Relaxed crystal structures

SrCa3Sn4O12 (Pm), relaxed in r2SCAN:
{"group": "Pm", "cell": {"a": 5.567, "b": 7.949, "c": 5.7, "beta": 90.04}, "sites": [["Sr", "1a", -0.0007, 0, 0.0026], ["Ca", "1a", 0.474, 0, 0.4919], ["Ca", "1b", 0.5001, 0.5, 0.5897], ["Ca", "1b", 0.9777, 0.5, 0.0977], ["Sn", "2c", 0.4888, 0.2528, 0.0423], ["Sn", "2c", 0.9898, 0.252, 0.5448], ["O", "1a", 0.5668, 0, 0.0809], ["O", "1a", 0.8897, 0, 0.561], ["O", "1b", 0.0889, 0.5, 0.5109], ["O", "1b", 0.3877, 0.5, 1.0008], ["O", "2c", 0.1962, 0.2086, 0.2527], ["O", "2c", 0.2927, 0.1997, 0.7427], ["O", "2c", 0.6938, 0.305, 0.3367], ["O", "2c", 0.7903, 0.3024, 0.8414]]}
